Relaxed surfaces of Ti5N10Al2Si2 (P-3m1)

Miller indices refer to the conventional cell with roughly a = 3.0 Å, c = 24.5 Å. A slab's termination, or an adsorbate's site, needn't be the most stable one. Unless it was free, the lattice is the bulk crystal's, which may come from another functional.

A (0001) slab (2 Al, 10 N, 2 Si and 5 Ti atoms), relaxed in r2SCAN:
19
Lattice="2.9903 0 0 -1.4952 2.5897 0 0 0 36.231" pbc="T T F"
N 0 1.726 7.348
Si 1.495 0.863 7.825
N 1.495 0.863 9.574
Al 0 1.726 10.34
N 0 1.726 12.129
Ti 1.495 0.863 13.212
N 0 0 14.449
Ti 0 1.726 15.67
N 1.495 0.863 16.901
Ti 0 0 18.115
N 0 1.726 19.33
Ti 1.495 0.863 20.561
N 0 0 21.782
Ti 0 1.726 23.019
N 1.495 0.863 24.102
Al 1.495 0.863 25.89
N 0 1.726 26.657
Si 0 1.726 28.405
N 1.495 0.863 28.883
